Relaxed structures: amorphous SiO2/HfO2 with an oxide layer of 75% Tb and 25% Po

Each slab has the added oxide between SiO2 below and HfO2 above. Learned potentials melted, quenched and relaxed it. DFT then relaxed only its middle, for up to 12 steps.

A slab (Hf24O109Po2Si24Tb6), relaxed in r2SCAN:
165
Lattice="10.5 0 0 0 10.5 0 0 0 29" pbc="T T F"
O 4.05 3.231 5.073
O 6.595 4.036 5.146
O 1.349 4.02 5.326
O 7.47 6.649 5.336
O 6.12 1.372 5.483
O 5.039 7.69 5.491
O 3.249 5.728 5.556
Si 5.555 2.891 5.658
O 9.084 4.483 5.744
O 6.96 9.418 5.693
Si 2.902 4.169 5.806
Si 7.578 5.099 5.91
Si 6.583 7.89 5.973
O 8.576 0.774 6.164
Si 0.034 3.964 6.31
Si 3.808 7.034 6.32
Si 7.029 0.372 6.419
O 2.605 8.134 6.43
O 0.008 2.388 6.698
O 0.534 10.145 6.662
Si 9.966 0.881 6.975
O 5.448 2.96 7.264
Si 1.488 8.949 7.316
O 2.979 3.756 7.397
O 6.995 5.216 7.445
O 0.316 5.029 7.502
O 6.71 7.757 7.597
O 4.504 6.445 7.694
O 0.514 7.755 7.872
O 6.599 0.377 8.043
Si 4.164 3.02 8.221
Si 6.077 6.374 8.164
O 2.411 9.719 8.401
O 9.461 0.794 8.504
Si 0.559 6.25 8.513
O 3.743 1.508 8.63
O 1.961 6.278 9.333
Si 3.32 0.16 9.419
O 9.731 6.204 9.46
Si 6.269 0.445 9.601
O 4.511 3.818 9.605
O 6.182 6.29 9.706
O 4.862 10.113 9.86
Si 9.171 10.372 9.947
O 6.218 1.939 10.249
O 9.534 8.744 10.15
O 7.575 10.244 10.235
O 1.365 4.152 10.709
Si 9.453 7.206 10.687
O 2.677 0.454 10.857
Si 5.341 3.17 10.883
O 9.873 0.613 11.217
Si 6.541 5.997 11.213
Po 2.084 5.803 11.272
O 6.324 4.392 11.438
O 8.031 6.706 11.428
O 0.214 6.915 11.717
O 4.285 2.543 11.934
O 5.346 6.819 11.978
Tb 1.645 2.559 12.099
Tb 4.046 0.367 12.566
O 5.886 9.403 12.681
Si 9.46 1.173 12.777
O 10.128 2.607 12.809
O 7.915 0.854 13.037
Si 5.119 8.033 13.025
O 2.187 4.343 13.278
O 3.617 8.471 13.415
O 2.068 0.705 13.457
Tb 7.878 9.335 13.87
O 10.139 0.238 14.041
Po 0.044 6.326 14.177
O 9.32 7.819 14.243
O 5.576 4.52 14.323
O 5.949 7.436 14.309
Si 1.123 0.524 14.745
O 4.107 1.718 14.668
O 9.22 5.002 14.681
Tb 3.316 3.979 15.047
Si 5.543 5.984 15.004
Tb 7.605 3.862 15.42
O 3.98 6.136 15.416
O 1.2 1.966 15.551
Tb 3.352 8.269 15.715
O 1.537 9.785 15.751
O 1.218 6.425 15.855
O 7.708 10.04 15.908
Si 4.883 1.17 15.95
O 5.038 10.033 16.006
O 6.227 2.117 16.082
O 8.964 2.217 16.12
O 6.675 5.882 16.124
Si 8.449 0.787 16.584
O 9.758 0.245 17.412
Hf 0.729 2.628 17.406
O 2.25 4.07 17.384
O 4.329 1.514 17.465
O 4.976 7.76 17.517
O 10.19 4.436 17.573
O 2.342 7.976 17.718
Hf 6.287 9.374 17.748
O 7.479 4.178 17.783
O 4.95 4.322 17.754
O 10.268 7.813 17.754
O 7.373 0.876 17.903
Hf 0.87 6.072 17.884
O 7.473 7.772 17.856
O 1.749 0.905 18.021
Hf 0.919 9.525 17.99
Hf 6.188 6.036 18.115
Hf 6.079 2.659 18.219
O 9.946 2.417 19.083
O 4.728 9.762 19.057
Hf 3.464 4.3 19.216
Hf 8.899 4.253 19.243
Hf 3.671 7.926 19.247
Hf 3.355 0.964 19.268
Hf 8.893 7.793 19.295
Hf 8.852 0.707 19.392
O 2.159 5.995 19.534
O 9.963 6.027 19.475
O 4.677 6.142 19.497
O 10.061 9.57 19.602
O 4.708 2.579 19.666
O 7.462 5.991 19.717
O 2.249 9.56 19.719
O 7.451 9.56 19.664
O 7.479 2.577 19.786
O 2.193 2.697 19.755
O 3.345 0.83 21.394
O 8.593 0.831 21.387
O 3.342 4.327 21.395
O 8.591 4.328 21.389
O 3.34 7.825 21.388
O 8.589 7.826 21.383
O 0.815 0.83 21.588
O 6.062 0.826 21.585
O 0.812 4.328 21.589
O 6.061 4.325 21.587
O 0.808 7.828 21.578
O 6.06 7.827 21.577
Hf 1.929 2.579 21.879
Hf 7.177 2.577 21.872
Hf 1.926 6.079 21.872
Hf 7.176 6.077 21.866
Hf 1.926 9.577 21.87
Hf 7.176 9.576 21.864
Hf 4.59 0.824 22.979
Hf 9.839 0.826 22.975
Hf 4.59 4.326 22.98
Hf 9.837 4.327 22.977
Hf 4.589 7.825 22.972
Hf 9.837 7.827 22.97
O 8.54 2.579 23.349
O 3.29 6.08 23.35
O 8.539 6.082 23.345
O 3.292 9.575 23.345
O 8.541 9.578 23.34
O 0.482 2.578 23.402
O 3.291 2.58 23.358
O 5.734 2.574 23.398
O 0.481 6.08 23.396
O 5.734 6.078 23.394
O 0.483 9.574 23.394
O 5.735 9.573 23.394

A slab (Hf24O109Po2Si24Tb6), relaxed in r2SCAN:
165
Lattice="10.5 0 0 0 10.5 0 0 0 29" pbc="T T F"
O 5.556 5.339 5.133
O 2.915 6.08 5.16
O 3.831 10.454 5.172
O 4.749 7.971 5.253
O 6.627 9.704 5.276
O 1.243 9.675 5.407
Si 4.431 6.442 5.638
O 7.293 3.114 5.685
O 9.223 9.119 5.675
Si 5.069 9.499 5.712
O 1.045 4.351 5.794
O 0.517 7.113 5.792
Si 2.395 0.167 5.97
O 1.891 1.73 6.025
Si 1.555 5.878 6.049
O 9.864 2.401 6.096
Si 6.113 4.17 6.131
Si 0.204 8.68 6.184
Si 7.862 9.688 6.353
Si 0.844 2.901 6.53
O 4.822 3.277 6.604
Si 8.362 2.306 6.662
O 8.015 0.734 6.841
O 4.457 6.346 7.252
O 5.171 9.845 7.311
O 6.718 4.893 7.47
O 2.683 10.059 7.457
O 1.917 5.953 7.63
O 7.599 8.615 7.568
O 0.293 8.938 7.79
O 8.348 3.036 8.133
O 0.941 3.118 8.143
Si 4.509 2.993 8.183
Si 3.371 5.82 8.315
Si 4.021 10.445 8.293
O 3.85 1.557 8.382
Si 7.117 3.914 8.714
O 3.652 4.265 8.733
O 5.884 2.907 8.992
Si 7.63 8.789 9.181
Si 10.474 9.199 9.312
O 10.015 0.233 9.501
O 7.168 10.301 9.631
O 3.546 6.648 9.693
O 9.142 8.37 9.721
Si 0.997 3.014 9.783
O 3.941 9.928 9.815
O 6.674 7.772 9.98
O 7.435 4.591 10.101
O 1.328 9.024 10.201
O 2.035 1.813 10.282
O 9.998 2.472 10.365
O 1.021 4.414 10.577
Si 9.783 0.96 10.928
Po 2.409 10.479 11.117
Si 6.838 0.365 11.156
Tb 9.249 4.45 11.297
Si 3.765 6.389 11.286
O 5.98 1.658 11.415
Si 6.44 7.965 11.584
O 8.396 0.684 11.712
O 3.793 4.828 11.715
O 5.128 7.089 11.9
O 6.237 9.551 11.922
O 0.388 0.376 11.988
Tb 5.667 3.695 12.228
O 2.601 7.127 12.158
O 7.685 7.487 12.468
O 7.5 4.856 12.757
O 9.797 6.036 12.785
O 10.121 3.269 12.91
Tb 1.477 5.311 12.948
Si 8.243 6.196 13.332
O 4.977 2.967 14.073
Tb 10.075 10.258 14.118
Si 10.24 3.276 14.508
O 1.427 7.194 14.537
Po 3.417 7.527 14.459
O 3.473 5.569 14.666
O 1.014 4.25 14.793
O 7.952 6.451 14.864
O 10.414 1.698 15.025
O 1.424 9.907 15.115
Si 4.417 2.339 15.42
O 8.962 3.687 15.411
O 6.657 9.119 15.358
O 2.796 2.153 15.489
O 9.588 8.702 15.451
O 5.019 0.842 15.667
Si 6.268 10.445 16.181
O 7.587 0.869 16.261
Hf 7.925 7.797 16.314
Hf 0.806 7.936 16.393
Tb 2.439 4.386 16.505
O 3.201 7.939 16.454
Hf 1.456 0.891 16.568
O 4.604 3.365 16.749
Hf 8.909 2.306 16.848
O 0.78 2.949 17.143
O 9.647 6.882 17.115
O 6.261 6.853 17.152
O 10.051 0.693 17.354
O 5.635 9.822 17.622
O 7.07 3.037 17.714
O 1.066 9.373 17.707
O 1.381 6.128 17.78
Hf 6.217 4.96 18.013
Hf 4.547 7.819 18.09
O 8.254 8.932 18.207
O 2.461 1.322 18.274
O 4.266 5.794 18.299
Tb 4.288 2.352 18.791
O 9.366 2.967 18.785
O 7.946 5.452 18.855
O 2.706 3.875 18.972
Hf 9.775 6.157 18.959
Hf 10.039 9.869 18.967
Hf 0.943 2.712 19.139
O 3.049 7.78 19.337
Hf 6.795 9.767 19.344
O 8.316 0.653 19.52
Hf 2.485 5.927 19.467
Hf 7.595 2.524 19.599
O 5.74 4.008 19.727
O 5.811 1.078 19.811
O 0.456 4.711 19.846
O 10.343 7.89 19.795
O 5.711 8.133 19.768
O 0.397 0.923 19.924
O 1.691 2.685 21.493
O 6.941 2.685 21.491
O 1.692 6.186 21.495
O 6.942 6.187 21.493
O 1.695 9.68 21.498
O 6.942 9.683 21.494
O 4.414 2.693 21.687
O 9.664 2.684 21.685
O 4.413 6.196 21.689
O 9.665 6.188 21.689
O 4.414 9.691 21.689
O 9.666 9.685 21.688
Hf 0.28 0.936 21.976
Hf 5.529 0.941 21.975
Hf 0.279 4.437 21.976
Hf 5.529 4.444 21.975
Hf 0.283 7.937 21.98
Hf 5.532 7.942 21.977
Hf 2.944 2.692 23.077
Hf 8.192 2.685 23.076
Hf 2.944 6.192 23.081
Hf 8.194 6.186 23.078
Hf 2.946 9.69 23.082
Hf 8.195 9.685 23.078
O 6.897 0.94 23.45
O 6.898 4.44 23.449
O 1.648 0.942 23.451
O 4.09 0.943 23.5
O 9.339 0.935 23.5
O 1.648 4.442 23.451
O 4.09 4.443 23.501
O 9.339 4.434 23.499
O 1.652 7.936 23.456
O 4.096 7.944 23.508
O 6.902 7.937 23.451
O 9.344 7.937 23.506

A slab (Hf24O109Po2Si24Tb6), relaxed in r2SCAN:
165
Lattice="10.5 0 0 0 10.5 0 0 0 29" pbc="T T F"
O 7.792 6.409 5.138
O 5.131 6.697 5.246
O 9.318 0.576 5.252
O 4.4 3.028 5.328
O 6.5 4.325 5.291
O 0.735 9.336 5.276
O 9.634 3.344 5.422
O 1.735 3.892 5.513
O 2.828 7.731 5.535
O 7.236 1.981 5.577
O 10.344 5.91 5.629
Si 6.416 5.857 5.713
Si 8.843 1.992 5.912
Si 5.953 2.95 5.893
O 9.013 8.357 5.892
Si 0.259 4.372 6.032
Si 9.833 9.723 5.988
Si 9.035 6.769 6.094
Si 2.049 9.017 6.133
Si 3.193 3.701 6.241
O 2.794 10.474 6.241
Si 3.943 6.858 6.349
O 3.531 5.275 6.722
O 6.294 5.914 7.342
O 3.059 2.506 7.364
O 9.304 1.963 7.481
O 5.747 2.725 7.482
Si 2.815 0.906 7.593
O 4.352 7.884 7.585
O 1.593 8.544 7.616
O 9.842 10.011 7.588
O 0.318 4.396 7.66
O 8.743 6.346 7.666
Si 10.226 0.905 8.315
O 1.346 0.961 8.284
Si 7.461 5.685 8.444
O 3.918 0.04 8.479
O 7.516 4.09 8.761
Si 4.406 8.984 8.795
Si 6.497 2.864 8.898
Si 0.439 5.131 9.181
O 1.32 6.545 9.218
Si 1.702 8.141 9.205
O 7.37 1.566 9.275
O 5.921 9.032 9.363
O 3.242 8.338 9.761
O 9.739 0.764 9.901
O 7.065 6.225 9.902
O 5.381 3.054 10.016
O 1.106 3.913 10.028
O 9.602 5.641 9.991
O 0.882 9.21 10.16
O 8.374 8.144 10.507
Si 8.156 1.187 10.628
Si 6.912 8.903 10.683
Si 8.446 6.519 10.802
O 1.555 1.306 10.888
Si 0.496 0.074 10.999
Si 1.67 2.919 11.222
O 7.444 10.361 11.175
O 3.241 3.266 11.336
Si 4.823 3.071 11.528
O 8.444 2.199 11.778
O 5.998 8.329 11.854
Po 4.624 6.247 12.104
O 5.461 4.351 12.305
O 8.366 6.119 12.313
O 5.196 1.74 12.355
O 10.285 10.443 12.38
O 0.917 3.213 12.597
O 2.832 5.953 12.886
Po 0.92 5.119 13.634
Tb 9.006 1.213 13.73
O 5.55 6.592 13.783
Si 5.362 1.549 13.975
Tb 6.378 8.703 14.065
Tb 7.555 5.284 14.238
O 4.962 0.026 14.367
O 6.893 1.938 14.449
O 9.611 4.259 14.385
O 8.174 9.867 14.651
O 4.428 2.576 14.807
O 1.702 4.012 15.213
O 7.74 7.21 15.229
O 0.499 6.504 15.293
O 2.659 8.143 15.646
O 10.042 1.717 15.673
O 6.102 4.777 15.81
O 2.347 0.683 15.918
O 5.457 8.577 16.07
O 0.261 9.035 16.08
Hf 3.791 9.7 16.102
Hf 10.351 3.626 16.222
Si 1.22 7.652 16.179
Hf 8.719 8.782 16.248
Hf 3.125 2.703 16.333
Tb 6.449 2.812 16.541
O 8.428 4.03 16.725
Hf 0.482 0.493 16.978
Tb 6.026 6.604 16.959
O 4.573 1.686 17.405
O 1.388 2.413 17.39
O 8.983 10.392 17.414
O 3.769 4.129 17.672
O 1.078 7.262 17.733
O 7.77 7.911 17.781
O 3.492 9.624 18.007
O 10.456 4.127 18.178
O 7.511 2.29 18.465
O 4.436 6.769 18.634
Hf 8.471 4.15 18.79
O 6.983 5.512 18.794
O 0.24 0.876 18.962
Hf 0.847 2.735 19.398
Hf 3.981 4.973 19.42
Tb 8.483 0.711 19.533
Hf 4.543 1.725 19.488
Hf 4.283 8.661 19.528
O 5.389 0.025 19.712
O 9.464 5.813 19.691
Hf 0.795 6.867 19.659
Hf 7.914 7.19 19.653
O 2.088 5.326 19.775
O 2.751 2.725 20.022
O 5.499 3.357 19.993
O 9.553 8.356 20.1
O 9.444 2.862 20.16
O 6.166 8.111 20.172
O 2.415 8.225 20.166
O 0.762 1.679 21.773
O 4.259 1.68 21.773
O 7.76 1.681 21.774
O 0.761 6.93 21.765
O 4.262 6.931 21.765
O 7.763 6.931 21.767
O 0.762 4.206 21.963
O 4.258 4.206 21.96
O 7.76 4.207 21.962
O 0.761 9.457 21.962
O 4.266 9.459 21.962
O 7.765 9.46 21.959
Hf 2.514 8.343 22.245
Hf 6.015 8.343 22.246
Hf 9.512 8.342 22.248
Hf 2.51 3.088 22.255
Hf 6.009 3.091 22.252
Hf 9.51 3.091 22.254
Hf 4.261 5.679 23.348
Hf 0.762 0.426 23.357
Hf 4.264 0.426 23.356
Hf 7.763 0.427 23.356
Hf 0.763 5.678 23.35
Hf 7.761 5.679 23.35
O 2.509 1.719 23.731
O 6.007 1.723 23.729
O 9.513 1.721 23.729
O 2.51 6.971 23.718
O 6.012 6.974 23.72
O 9.514 6.972 23.722
O 2.512 4.529 23.78
O 6.009 4.533 23.774
O 9.51 4.531 23.777
O 2.514 9.777 23.776
O 6.016 9.78 23.778
O 9.51 9.778 23.78

A slab (Hf24O109Po2Si24Tb6), relaxed in r2SCAN:
165
Lattice="10.5 0 0 0 10.5 0 0 0 29" pbc="T T F"
O 3.676 7.601 5.213
O 3.082 10.198 5.346
O 5.307 5.463 5.428
O 2.122 2.226 5.509
O 2.661 4.949 5.503
O 0.123 4.007 5.704
O 5.762 9.239 5.719
Si 3.829 6.07 5.81
O 0.396 0.261 5.937
Si 4.127 9.036 5.891
O 7.866 4.524 5.961
O 7.292 7.121 5.953
O 8.358 9.813 6.016
Si 1.979 0.696 6.085
O 8.884 2.026 6.062
Si 1.704 3.715 6.066
Si 6.698 5.622 6.309
Si 9.169 3.607 6.386
Si 7.172 8.71 6.385
Si 9.377 0.523 6.515
O 3.804 6.419 7.392
O 4.008 9.13 7.508
O 2.336 0.606 7.68
O 1.901 3.538 7.668
O 6.119 5.39 7.86
O 9.402 3.874 7.972
O 7.287 8.563 8.019
O 9.405 0.626 8.142
O 8.967 6.445 8.255
Si 3.455 10.267 8.504
Si 4.685 5.792 8.584
Si 9.754 5.168 8.877
O 0.86 5.498 8.929
Si 8.414 7.812 8.93
O 4.608 0.813 9.026
Si 2.054 4.349 9.043
O 3.652 4.661 9.144
O 9.594 8.854 9.318
Si 9.68 10.468 9.601
O 4.915 6.749 9.845
O 3.059 9.372 9.805
O 1.638 3.368 10.241
O 0.612 0.158 10.335
O 7.656 7.432 10.284
O 9.399 5.044 10.456
Si 4.883 1.31 10.556
O 8.716 0.589 10.72
O 6.431 1.436 10.728
O 4.221 2.735 10.927
O 2.524 6.242 11.064
Si 4.091 6.515 11.227
O 8.132 3.202 11.317
Si 3.472 9.348 11.373
Si 7.798 1.647 11.522
O 4.415 0.14 11.629
Po 0.663 7.024 11.702
Si 1.547 2.947 11.794
Si 7.714 7.893 11.821
Si 0.974 0.17 11.939
Si 9.369 4.166 11.922
O 4.206 7.999 11.941
O 4.709 5.235 12.017
O 1.991 1.422 12.108
O 2.026 9.389 12.124
O 10.483 2.95 12.15
Si 4.188 3.701 12.249
O 6.976 9.253 12.177
O 9.268 8.007 12.302
O 0.044 5.317 12.564
O 7.044 6.655 12.641
O 2.614 3.801 12.685
O 10.384 0.083 13.073
O 7.578 1.525 13.162
O 5.143 3.007 13.324
O 8.622 4.336 13.457
O 1.074 7.311 13.647
Tb 6.298 10.206 13.896
Hf 6.911 3.49 14.07
Si 6.985 6.654 14.267
Tb 9.877 8.808 14.362
O 4.164 9.73 14.485
O 6.305 5.276 14.744
O 6.092 7.967 14.709
Tb 10.235 5.558 14.869
O 8.437 6.911 14.911
Po 3.938 7.719 14.925
O 8.036 9.948 15.234
Tb 9.324 1.283 15.612
Tb 2.662 0.465 15.745
O 0.503 10.34 15.738
O 7.367 2.706 15.808
O 0.079 3.541 15.789
O 4.117 2.12 16.084
O 0.095 7.54 16.076
O 2.636 8.664 16.174
O 4.624 7.217 16.787
Tb 7.512 8.75 17.395
O 1.87 2.17 17.53
Hf 0.48 8.873 17.454
O 9.213 10.197 17.547
Hf 3.718 3.224 17.579
O 2.192 4.729 17.566
O 9 4.849 17.584
O 5.452 9.757 17.643
O 9.209 2.244 17.653
Hf 7.465 3.441 17.72
O 5.568 4.269 17.678
Hf 0.358 3.547 17.785
O 2.257 10.175 17.819
Hf 3.678 8.571 18.057
O 1.79 7.658 18.504
O 9.479 7.778 18.464
O 7.044 6.92 18.616
O 7.074 1.865 18.888
O 3.993 1.828 19.025
Hf 5.589 0.495 19.221
Hf 9.137 0.798 19.199
Hf 5.565 5.698 19.176
Hf 2.257 5.888 19.226
Hf 8.911 6.085 19.174
Hf 1.984 0.973 19.285
O 4.066 7.032 19.341
O 0.31 2.141 19.503
O 0.336 4.998 19.515
O 7.4 9.909 19.621
O 0.355 10.053 19.625
O 3.811 4.527 19.678
O 7.355 4.581 19.668
O 3.885 9.826 19.754
O 2.104 0.552 21.323
O 5.604 0.554 21.317
O 9.095 0.554 21.319
O 2.106 5.803 21.327
O 5.609 5.806 21.329
O 9.098 5.804 21.331
O 2.109 3.274 21.516
O 5.605 3.277 21.521
O 9.104 3.278 21.519
O 2.107 8.524 21.518
O 5.61 8.524 21.521
O 9.106 8.524 21.518
Hf 0.357 4.391 21.808
Hf 3.857 4.391 21.809
Hf 7.355 4.394 21.812
Hf 0.356 9.639 21.804
Hf 3.859 9.638 21.802
Hf 7.357 9.64 21.802
Hf 2.106 1.802 22.906
Hf 5.605 1.8 22.905
Hf 9.103 1.803 22.905
Hf 2.108 7.054 22.91
Hf 5.609 7.053 22.915
Hf 9.106 7.054 22.914
O 0.349 0.507 23.275
O 3.859 0.504 23.275
O 7.352 0.507 23.277
O 0.357 2.947 23.328
O 3.854 2.946 23.335
O 7.355 2.949 23.335
O 0.358 5.757 23.282
O 3.857 5.756 23.284
O 7.354 5.757 23.293
O 0.357 8.2 23.333
O 3.858 8.199 23.333
O 7.359 8.202 23.337

A slab (Hf24O109Po2Si24Tb6), relaxed in r2SCAN:
165
Lattice="10.5 0 0 0 10.5 0 0 0 29" pbc="T T F"
O 2.317 4.683 5.063
O 10.159 4.002 5.225
O 4.77 3.497 5.256
O 4.715 6.122 5.334
O 7.372 3.883 5.615
Si 3.841 4.795 5.655
O 1.594 2.268 5.837
Si 1.159 3.825 5.851
O 6.919 7.622 5.867
O 6.469 1.469 6.089
Si 6.066 3.047 6.139
O 2.811 0.039 6.209
Si 8.874 3.632 6.177
O 8.157 9.908 6.21
Si 5.41 7.195 6.343
O 4.389 8.449 6.412
O 8.982 2.022 6.47
O 9.612 7.793 6.624
Si 7.846 0.887 6.766
Si 8.081 8.376 6.751
Si 2.26 1.358 6.986
Si 3.17 9.232 7.102
O 3.602 4.779 7.254
O 1.856 8.238 7.269
O 1.033 4.197 7.438
O 8.996 4.578 7.5
O 5.712 3.369 7.711
Si 0.318 7.854 7.745
O 3.384 2.216 7.798
O 5.585 6.609 7.859
O 1.217 0.791 8.088
Si 4.162 3.597 8.197
O 7.567 8.204 8.31
O 7.768 0.681 8.351
Si 10.361 4.846 8.352
O 0.245 6.421 8.518
O 3.718 9.927 8.479
O 10.392 9.069 8.721
Si 6.75 6.923 8.978
Si 0.525 10.475 9.262
O 7.603 5.603 9.412
O 3.796 3.87 9.706
Si 8.175 1.324 9.787
O 8.023 2.923 9.89
O 10.037 4.42 9.86
O 9.761 0.777 9.991
Si 3.407 9.732 10.083
Si 8.426 4.471 10.312
O 6.077 7.495 10.323
O 1.781 10.132 10.294
O 3.589 8.184 10.565
O 4.418 0.271 10.838
O 7.113 0.733 10.906
O 5.414 2.76 11.309
Si 4.232 3.974 11.268
O 4.566 5.585 11.324
Si 4.761 7.216 11.265
Si 5.63 1.159 11.489
O 8.372 4.885 11.837
Po 10.199 9.514 12.284
O 3.173 3.526 12.373
O 5.083 7.739 12.717
O 9.213 7.851 12.761
O 5.54 0.862 13.127
Tb 10 5.593 13.249
O 1.378 8.94 13.205
O 9.749 0.549 13.492
O 10.3 3.508 13.607
Tb 7.011 7.586 13.606
O 2.292 0.796 13.994
O 5.573 3.795 14.019
Tb 3.882 2.445 14.104
O 7.441 9.669 14.116
O 8.19 5.848 14.443
Si 6.332 0.278 14.499
Hf 0.517 1.983 14.511
Po 7.453 3.645 14.587
Si 1.906 9.782 14.569
O 0.871 6.454 14.951
O 7.196 1.485 15.164
O 3.023 8.873 15.239
O 2.083 3.187 15.319
O 0.619 10.11 15.486
O 5.321 10.218 15.598
O 6.232 7.498 15.658
Tb 8.965 10.286 15.822
O 9.258 7.917 16.043
O 9.884 1.874 16.078
Tb 2.892 6.951 16.115
O 7.024 4.476 16.306
Si 10.498 6.862 16.255
Hf 7.691 6.47 16.574
O 3.903 2.215 16.819
Si 2.788 3.406 16.774
O 3.562 4.837 16.841
O 9.761 5.501 16.816
O 1.069 7.489 17.331
Hf 5.475 8.981 17.272
O 4.421 7.257 17.711
O 6.478 0.205 18.016
O 1.654 3.302 17.957
O 7.191 8.196 17.96
Tb 10.436 1.704 18.223
O 9.121 10.403 18.206
O 7.084 5.744 18.342
O 1.254 10.412 18.271
Hf 5.026 1.539 18.434
O 5.709 3.46 18.509
Hf 4.962 5.39 18.478
O 4.062 10.087 18.565
O 8.949 3.253 18.825
O 9.466 7.013 18.805
Hf 10.43 8.827 18.815
Hf 9.925 5.071 18.932
O 3.543 4.943 19.667
Hf 2.444 0.024 19.817
O 3.604 1.838 19.813
Hf 7.487 10.24 19.782
Hf 7.255 3.722 19.867
Hf 7.664 7.117 19.893
Hf 2.346 3.49 19.993
O 6.556 1.678 20.197
O 0.871 4.904 20.211
O 8.896 8.875 20.229
O 1.046 1.721 20.266
O 6.282 8.751 20.32
O 1.187 8.903 20.306
O 8.606 5.264 20.368
O 6.041 5.376 20.381
O 2.184 0.007 21.986
O 7.435 0 21.994
O 2.182 3.509 21.99
O 7.433 3.506 21.993
O 2.178 7.016 21.988
O 7.43 7.005 21.992
O 4.91 0.007 22.187
O 10.158 0.008 22.181
O 4.909 3.507 22.187
O 10.157 3.509 22.182
O 4.904 7.007 22.184
O 10.153 7.009 22.182
Hf 0.774 1.758 22.471
Hf 6.024 1.756 22.48
Hf 0.771 5.261 22.473
Hf 6.021 5.259 22.478
Hf 0.773 8.759 22.47
Hf 6.023 8.757 22.477
Hf 3.437 0.006 23.572
Hf 8.692 0.004 23.573
Hf 3.437 3.506 23.574
Hf 8.689 3.506 23.575
Hf 3.434 7.008 23.572
Hf 8.687 7.007 23.574
O 2.146 1.759 23.943
O 7.398 1.759 23.949
O 2.142 5.263 23.943
O 7.396 5.259 23.948
O 2.145 8.763 23.944
O 4.586 1.756 24
O 9.838 1.756 23.995
O 4.583 5.258 24
O 9.836 5.258 23.997
O 4.585 8.755 24
O 7.396 8.756 23.95
O 9.838 8.757 23.997
